Relaxed structures from a DFT study of As on Ga's site at the Ga core of the 30° Shockley partial in GaAs (F-43m)

They can include metastable forms and reference structures, such as a clean host or a free molecule. Learned potentials proposed many of the starting structures, and made any amorphous part.

The defect in the dipole's cell (As289Ga287), relaxed in r2SCAN:
576
Lattice="21.4436 -19.6645 0.9696 20.3312 19.6645 -0.8532 0 0 16.0337" pbc="T T T"
As 12.491 9.416 -0.35
Ga 28.722 10.205 -0.299
As 17.192 6.134 -0.175
Ga 26.45 6.929 -0.198
As 19.486 9.394 -0.161
As 26.422 9.381 -0.211
Ga 14.825 10.227 -0.232
Ga 21.803 10.205 -0.157
As 14.848 12.691 -0.213
Ga 24.114 13.474 -0.157
As 21.902 2.847 -0.052
Ga 17.258 3.683 -0.105
Ga 24.208 3.661 -0.074
As 24.144 6.115 -0.141
Ga 19.514 6.941 -0.142
As 21.805 12.66 -0.129
Ga 17.183 13.493 -0.139
As 17.249 15.95 -0.063
As 24.14 15.929 -0.086
Ga 19.583 16.78 -0.034
As 12.968 -0.459 0.145
As 26.495 -0.455 0.129
As 19.709 -0.42 0.082
Ga 15.211 0.414 0.063
Ga 22.011 0.395 0.073
Ga 19.854 -2.872 0.191
Ga 12.984 -2.921 0.287
Ga 26.816 -2.886 0.273
As 29.286 -6.935 0.421
As 31.617 -3.579 0.433
Ga 10.727 -6.315 0.461
Ga 31.611 -6.055 0.521
As 10.756 -3.904 0.471
As 8.392 -7.023 0.586
Ga 6.103 -2.904 0.711
Ga 33.976 -2.81 0.851
As 6.148 -0.429 0.852
Ga 3.913 0.443 0.954
As 41.223 -0.421 1.075
Ga 38.931 0.413 1.127
As 34.13 -0.364 1.238
As 4.227 2.886 1.193
Ga 6.587 3.689 1.264
As 6.639 6.146 1.371
Ga 34.475 3.746 1.483
As 34.519 6.184 1.516
Ga 8.983 6.935 1.564
Ga 29.913 6.937 1.629
Ga 11.326 10.26 1.631
As 11.428 2.811 1.687
As 32.185 2.956 1.653
As 13.687 6.135 1.73
As 29.894 9.39 1.667
As 9.586 -0.627 1.76
Ga 13.742 3.678 1.807
As 27.612 6.122 1.796
Ga 16.015 6.951 1.812
As 15.997 9.408 1.785
As 22.957 9.386 1.843
Ga 18.324 10.215 1.839
Ga 25.267 10.196 1.801
As 25.261 12.648 1.828
As 25.363 2.85 1.943
As 18.426 2.856 1.926
Ga 20.739 3.668 1.941
Ga 27.666 3.668 1.869
As 20.675 6.121 1.873
Ga 22.988 6.932 1.862
As 18.338 12.672 1.866
Ga 20.659 13.487 1.885
Ga 23.03 16.774 1.946
As 29.972 -0.416 2.042
As 20.713 15.943 1.961
As 16.27 -0.418 2.125
As 23.143 -0.43 2.112
Ga 11.765 0.396 2.077
Ga 18.568 0.407 2.089
Ga 25.42 0.398 2.116
As 18.739 -16.789 2.183
Ga 21.05 -15.956 2.157
As 21.108 -13.502 2.239
As 21.023 -3.694 2.208
Ga 16.401 -2.872 2.223
Ga 23.332 -2.88 2.221
Ga 16.493 -12.674 2.294
Ga 23.428 -12.684 2.256
As 16.494 -10.226 2.324
As 23.446 -10.229 2.29
Ga 18.803 -9.41 2.285
Ga 25.771 -9.415 2.34
As 18.777 -6.959 2.276
As 25.757 -6.962 2.321
Ga 14.149 -6.167 2.346
Ga 21.087 -6.145 2.266
As 14.11 -3.712 2.306
As 28.033 -3.685 2.316
Ga 11.87 -9.46 2.447
Ga 28.082 -6.137 2.398
Ga 9.556 -3.016 2.402
Ga 30.354 -2.818 2.368
Ga 32.128 0.625 2.376
As 30.448 -10.255 2.496
As 11.857 -7.015 2.484
As 32.787 -6.93 2.553
Ga 7.233 -6.21 2.603
As 7.252 -3.764 2.66
Ga 7.502 0.413 2.74
Ga 35.129 -6.145 2.755
As 35.186 -3.687 2.828
Ga 37.543 -2.887 2.92
As 2.843 -0.425 2.959
Ga 0.561 0.422 3.008
As 37.786 -0.432 3.112
Ga 35.499 0.37 3.191
As 7.801 2.827 3.255
As 35.621 2.856 3.425
Ga 33.372 6.985 3.541
Ga 10.172 3.59 3.613
As 10.165 6.075 3.601
Ga 31.068 3.832 3.662
As 31.046 6.247 3.657
Ga 12.492 6.937 3.709
As 12.492 9.411 3.662
Ga 28.737 10.203 3.693
As 17.186 6.129 3.835
Ga 26.46 6.943 3.805
As 19.487 9.395 3.846
As 26.428 9.393 3.794
Ga 14.826 10.223 3.779
As 14.847 12.685 3.8
Ga 24.13 13.483 3.85
As 14.923 2.857 3.856
As 28.828 2.853 3.865
Ga 17.249 3.674 3.909
Ga 24.209 3.67 3.936
As 24.152 6.124 3.867
Ga 19.509 6.939 3.868
Ga 21.805 10.208 3.851
As 21.816 12.666 3.877
Ga 17.18 13.489 3.873
As 24.184 15.943 3.918
As 21.905 2.853 3.96
As 17.24 15.945 3.953
Ga 19.569 16.776 3.977
As 19.736 -0.42 4.099
As 26.614 -0.422 4.12
Ga 15.051 0.411 4.098
Ga 22.022 0.402 4.103
Ga 28.906 0.374 4.076
As 22.195 -16.781 4.153
Ga 17.582 -15.96 4.201
Ga 24.522 -15.95 4.173
As 17.566 -3.693 4.226
As 24.52 -3.693 4.245
Ga 19.867 -2.872 4.204
As 12.728 -0.438 4.201
As 17.64 -13.504 4.279
As 24.588 -13.496 4.263
Ga 19.951 -12.681 4.251
Ga 26.92 -12.681 4.334
As 19.962 -10.226 4.286
Ga 15.343 -9.416 4.341
Ga 22.279 -9.41 4.29
As 15.32 -6.968 4.336
As 22.259 -6.957 4.279
Ga 17.623 -6.145 4.282
Ga 24.58 -6.145 4.309
Ga 12.936 -2.888 4.298
Ga 26.838 -2.868 4.287
As 13.044 -10.246 4.423
As 26.951 -10.221 4.358
As 29.295 -6.93 4.427
As 31.653 -3.58 4.434
Ga 29.284 -9.402 4.472
Ga 10.668 -6.152 4.475
Ga 31.626 -6.062 4.522
As 10.635 -3.671 4.494
As 8.384 -7.01 4.587
Ga 6.173 -2.907 4.713
Ga 34.04 -2.847 4.842
As 6.427 -0.443 4.808
Ga 4.105 0.417 4.921
Ga 32.252 0.63 4.863
As 41.174 -0.424 5.099
As 34.397 -0.429 5.23
Ga 38.892 0.419 5.154
As 4.259 2.874 5.189
Ga 6.604 3.68 5.256
Ga 34.515 3.756 5.448
As 6.651 6.142 5.367
As 34.537 6.195 5.52
As 32.235 2.971 5.6
Ga 8.989 6.937 5.565
Ga 11.327 10.264 5.639
As 11.385 2.787 5.719
As 13.674 6.12 5.746
Ga 29.893 7.009 5.683
As 29.886 9.442 5.697
Ga 13.721 3.655 5.826
Ga 27.664 3.68 5.85
As 27.612 6.136 5.805
Ga 16.007 6.941 5.823
As 15.994 9.4 5.796
Ga 18.323 10.209 5.847
Ga 25.268 10.193 5.812
As 25.256 12.643 5.843
As 18.432 2.86 5.934
As 25.37 2.853 5.947
As 20.677 6.125 5.881
Ga 22.99 6.935 5.87
As 22.957 9.387 5.853
As 18.342 12.665 5.872
Ga 20.663 13.485 5.889
Ga 23.039 16.779 5.939
As 30.262 -0.34 6.036
Ga 20.743 3.673 5.95
As 20.722 15.942 5.959
As 16.288 -0.42 6.077
As 23.196 -0.42 6.119
Ga 18.576 0.41 6.071
Ga 25.494 0.401 6.115
As 18.729 -16.783 6.186
Ga 21.044 -15.95 6.164
As 21.108 -13.495 6.247
As 21.035 -3.684 6.221
Ga 16.403 -2.872 6.218
Ga 23.348 -2.87 6.232
Ga 16.506 -12.663 6.299
Ga 23.427 -12.671 6.265
As 16.503 -10.215 6.336
As 23.452 -10.216 6.298
Ga 18.812 -9.402 6.297
Ga 25.778 -9.4 6.35
As 18.784 -6.95 6.289
As 25.775 -6.942 6.328
Ga 14.156 -6.163 6.341
Ga 21.097 -6.136 6.278
As 14.113 -3.711 6.285
As 28.075 -3.653 6.32
Ga 11.623 0.384 6.274
Ga 11.872 -9.446 6.426
As 11.861 -7.006 6.428
Ga 28.104 -6.113 6.404
Ga 30.404 -2.777 6.358
As 30.451 -10.252 6.502
As 32.788 -6.925 6.566
Ga 7.229 -6.226 6.621
Ga 9.522 -3.014 6.619
As 7.226 -3.784 6.706
Ga 35.133 -6.15 6.772
As 35.19 -3.693 6.857
Ga 37.54 -2.879 6.937
As 2.894 -0.419 6.895
Ga 7.354 0.435 6.942
Ga 0.612 0.425 6.957
As 37.763 -0.42 7.155
Ga 35.485 0.452 7.246
As 9.516 -0.62 7.252
As 7.762 2.855 7.285
As 35.624 2.908 7.433
Ga 33.373 7.002 7.539
Ga 10.149 3.609 7.636
Ga 31.073 3.756 7.609
As 10.155 6.089 7.613
As 31.067 6.2 7.649
Ga 12.487 6.944 7.72
As 12.49 9.42 7.673
Ga 28.721 10.214 7.721
As 17.191 6.138 7.844
Ga 26.455 6.931 7.82
As 26.423 9.383 7.807
Ga 14.827 10.222 7.79
As 14.854 12.683 7.812
As 14.943 2.856 7.863
As 28.818 2.887 7.862
Ga 17.255 3.687 7.914
Ga 24.217 3.668 7.945
As 24.148 6.12 7.877
Ga 19.512 6.945 7.876
As 19.486 9.398 7.857
Ga 21.803 10.208 7.861
As 21.805 12.663 7.89
Ga 17.188 13.487 7.878
Ga 24.115 13.475 7.861
As 24.139 15.93 7.932
Ga 29.048 0.447 8.029
As 21.91 2.851 7.968
As 17.259 15.943 7.953
Ga 19.592 16.777 7.982
As 22.21 -16.78 8.146
As 19.723 -0.412 8.105
As 26.734 -0.401 8.102
Ga 15.204 0.417 8.083
Ga 22.029 0.399 8.102
Ga 17.6 -15.949 8.211
Ga 24.535 -15.95 8.168
As 17.556 -3.683 8.235
Ga 19.861 -2.864 8.21
As 12.962 -0.457 8.164
As 17.65 -13.493 8.287
As 24.595 -13.494 8.262
Ga 19.96 -12.674 8.261
Ga 26.928 -12.687 8.335
As 19.973 -10.219 8.295
Ga 15.337 -9.407 8.348
Ga 22.289 -9.401 8.3
As 15.31 -6.957 8.347
As 22.274 -6.946 8.286
Ga 17.616 -6.136 8.29
Ga 24.596 -6.13 8.317
As 24.547 -3.675 8.251
Ga 12.982 -2.919 8.305
Ga 26.872 -2.85 8.293
As 13.028 -10.216 8.43
As 26.954 -10.222 8.364
As 29.296 -6.924 8.438
As 31.644 -3.571 8.448
Ga 29.286 -9.399 8.48
Ga 10.727 -6.311 8.479
Ga 31.625 -6.055 8.535
As 10.754 -3.902 8.489
As 8.391 -7.016 8.604
Ga 6.102 -2.907 8.728
Ga 34.015 -2.832 8.85
As 6.145 -0.43 8.87
Ga 3.91 0.444 8.971
As 41.277 -0.427 9.082
Ga 39.005 0.417 9.117
As 34.278 -0.383 9.203
As 4.226 2.887 9.21
Ga 6.586 3.691 9.28
As 6.64 6.15 9.387
Ga 34.521 3.778 9.467
As 34.542 6.211 9.521
As 32.208 3.065 9.614
Ga 8.983 6.94 9.581
As 11.426 2.811 9.705
As 13.686 6.137 9.749
Ga 29.907 6.984 9.676
As 29.892 9.424 9.702
Ga 11.324 10.274 9.652
As 9.582 -0.626 9.779
Ga 13.74 3.68 9.825
As 27.621 6.128 9.817
Ga 16.014 6.951 9.832
As 15.998 9.408 9.808
Ga 25.268 10.197 9.82
As 25.261 12.649 9.847
As 18.427 2.859 9.941
Ga 27.684 3.671 9.895
As 20.675 6.124 9.889
Ga 22.988 6.935 9.879
As 22.958 9.388 9.861
Ga 18.324 10.216 9.858
As 18.339 12.673 9.888
Ga 20.659 13.488 9.905
As 25.385 2.852 9.954
Ga 20.74 3.672 9.955
As 20.712 15.944 9.984
Ga 23.029 16.775 9.966
As 16.269 -0.415 10.14
As 23.234 -0.415 10.103
As 30.137 -0.349 10.115
Ga 11.761 0.397 10.096
Ga 18.566 0.409 10.102
Ga 25.548 0.401 10.096
As 18.763 -16.784 10.181
Ga 21.067 -15.949 10.166
As 21.042 -3.68 10.22
Ga 16.403 -2.868 10.239
Ga 23.356 -2.866 10.232
Ga 32.335 0.732 10.18
As 21.119 -13.495 10.253
Ga 16.515 -12.655 10.305
Ga 23.437 -12.674 10.272
As 16.507 -10.21 10.338
As 23.456 -10.218 10.306
Ga 18.816 -9.397 10.301
As 18.789 -6.947 10.29
As 25.776 -6.941 10.338
Ga 21.101 -6.132 10.281
As 14.111 -3.707 10.324
As 28.073 -3.649 10.339
Ga 25.781 -9.399 10.357
Ga 14.152 -6.161 10.364
Ga 28.103 -6.109 10.417
Ga 9.555 -3.016 10.421
Ga 30.404 -2.783 10.392
As 30.449 -10.247 10.514
Ga 11.874 -9.447 10.471
As 11.859 -7.004 10.504
As 32.784 -6.908 10.583
Ga 7.233 -6.21 10.625
As 7.251 -3.764 10.68
Ga 35.132 -6.14 10.775
Ga 7.497 0.413 10.758
As 35.191 -3.679 10.854
Ga 37.557 -2.892 10.934
As 2.845 -0.424 10.983
Ga 0.564 0.424 11.036
As 37.89 -0.445 11.1
Ga 35.643 0.403 11.123
As 7.799 2.828 11.273
As 35.668 2.87 11.403
Ga 10.17 3.591 11.63
Ga 31.063 3.825 11.644
As 10.163 6.078 11.618
Ga 33.385 6.981 11.552
As 31.059 6.241 11.681
Ga 12.491 6.94 11.726
As 12.491 9.416 11.679
Ga 28.735 10.207 11.729
Ga 26.46 6.94 11.825
As 26.428 9.392 11.814
Ga 14.823 10.229 11.799
As 14.843 12.693 11.824
As 28.838 2.846 11.896
As 14.923 2.856 11.872
Ga 17.249 3.674 11.924
Ga 24.214 3.667 11.947
As 17.186 6.128 11.852
As 24.153 6.121 11.881
Ga 19.509 6.939 11.885
As 19.487 9.395 11.864
Ga 21.805 10.209 11.869
As 21.816 12.666 11.897
Ga 17.177 13.492 11.895
Ga 24.13 13.484 11.868
As 24.183 15.944 11.938
As 21.91 2.852 11.968
As 17.234 15.949 11.98
Ga 19.564 16.777 12
As 19.754 -0.419 12.095
As 26.685 -0.407 12.139
Ga 15.051 0.411 12.113
Ga 22.048 0.4 12.082
As 22.194 -16.779 12.171
Ga 17.622 -15.949 12.2
Ga 24.522 -15.948 12.191
As 17.57 -3.691 12.239
Ga 19.872 -2.87 12.213
As 12.728 -0.438 12.218
Ga 29.009 0.368 12.215
As 17.656 -13.495 12.29
As 24.59 -13.493 12.28
Ga 19.963 -12.674 12.267
As 19.969 -10.22 12.302
Ga 22.285 -9.404 12.307
As 22.265 -6.95 12.294
Ga 17.626 -6.143 12.296
Ga 24.587 -6.137 12.327
As 24.532 -3.684 12.258
Ga 12.936 -2.888 12.316
Ga 26.852 -2.854 12.311
Ga 26.921 -12.677 12.35
As 13.048 -10.249 12.441
As 26.953 -10.215 12.375
Ga 15.347 -9.415 12.356
As 15.323 -6.968 12.352
Ga 29.286 -9.39 12.49
As 29.296 -6.915 12.451
Ga 10.668 -6.151 12.497
As 10.635 -3.67 12.512
As 31.616 -3.526 12.499
As 8.383 -7.007 12.614
Ga 31.62 -6.023 12.553
Ga 6.172 -2.906 12.732
As 32.404 0.594 12.669
Ga 34.01 -2.824 12.848
As 6.423 -0.441 12.829
Ga 4.1 0.417 12.946
As 34.545 -0.383 13.149
As 41.166 -0.422 13.13
Ga 38.882 0.423 13.191
As 4.255 2.875 13.21
Ga 6.601 3.681 13.274
Ga 34.58 3.739 13.439
As 6.649 6.143 13.384
As 32.305 2.909 13.525
As 34.541 6.177 13.531
Ga 8.988 6.939 13.582
As 11.386 2.787 13.735
Ga 29.902 6.97 13.718
As 29.89 9.413 13.721
Ga 11.325 10.271 13.654
Ga 13.722 3.654 13.841
As 13.675 6.119 13.76
As 27.608 6.129 13.824
Ga 16.007 6.941 13.839
As 15.994 9.401 13.812
Ga 25.266 10.192 13.829
As 18.433 2.856 13.946
Ga 27.661 3.674 13.882
As 20.677 6.121 13.895
Ga 22.99 6.93 13.884
As 22.957 9.383 13.869
Ga 18.322 10.21 13.864
As 25.256 12.642 13.86
As 18.341 12.667 13.891
Ga 20.662 13.486 13.908
As 25.362 2.848 13.959
Ga 20.744 3.668 13.96
As 20.719 15.943 13.979
Ga 23.036 16.78 13.958
As 16.295 -0.423 14.086
As 23.169 -0.428 14.113
Ga 18.585 0.406 14.073
Ga 25.459 0.392 14.096
As 18.725 -16.78 14.208
Ga 21.042 -15.953 14.186
As 21.028 -3.691 14.234
Ga 16.404 -2.876 14.232
Ga 23.339 -2.878 14.241
As 21.105 -13.499 14.266
Ga 16.511 -12.672 14.312
Ga 23.424 -12.676 14.283
As 23.446 -10.223 14.315
Ga 18.809 -9.407 14.312
As 18.779 -6.956 14.304
As 25.762 -6.955 14.347
Ga 21.091 -6.143 14.292
As 14.113 -3.715 14.301
As 28.052 -3.665 14.345
As 30.202 -0.268 14.297
Ga 11.626 0.384 14.291
As 16.5 -10.224 14.352
Ga 11.872 -9.459 14.446
Ga 25.771 -9.408 14.367
As 11.861 -7.016 14.445
Ga 14.155 -6.169 14.358
Ga 28.085 -6.117 14.428
Ga 30.335 -2.686 14.429
As 30.449 -10.25 14.518
As 32.78 -6.915 14.585
Ga 7.227 -6.223 14.643
Ga 9.523 -3.014 14.637
As 7.226 -3.781 14.725
Ga 35.119 -6.126 14.786
As 35.161 -3.658 14.877
As 2.88 -0.417 14.92
Ga 37.519 -2.872 14.96
Ga 0.593 0.423 14.992
Ga 7.357 0.435 14.959
As 37.69 -0.409 15.179
As 9.519 -0.62 15.268
Ga 35.398 0.479 15.334
As 7.762 2.855 15.301
As 35.61 2.921 15.475
Ga 31.053 3.552 15.644
As 10.155 6.088 15.629
As 31.072 6.057 15.646
Ga 33.352 6.951 15.558
Ga 10.15 3.609 15.651
Ga 12.488 6.942 15.734
As 28.752 2.804 15.89
As 14.945 2.854 15.878
Ga 28.752 0.325 16.069
As 22.201 -16.782 16.172
Ga 17.597 -15.954 16.239
Ga 24.528 -15.953 16.189
As 17.64 -13.5 16.309
As 24.59 -13.499 16.28
Ga 19.951 -12.683 16.28
As 19.962 -10.23 16.313
Ga 22.277 -9.416 16.317
As 22.253 -6.966 16.304
Ga 24.57 -6.156 16.335
Ga 17.608 -6.148 16.307
As 17.55 -3.692 16.251
As 24.503 -3.709 16.27
Ga 26.924 -12.692 16.352
As 13.017 -10.256 16.445
As 26.949 -10.229 16.381
Ga 15.325 -9.43 16.365
As 15.302 -6.975 16.363
Ga 29.281 -9.405 16.497
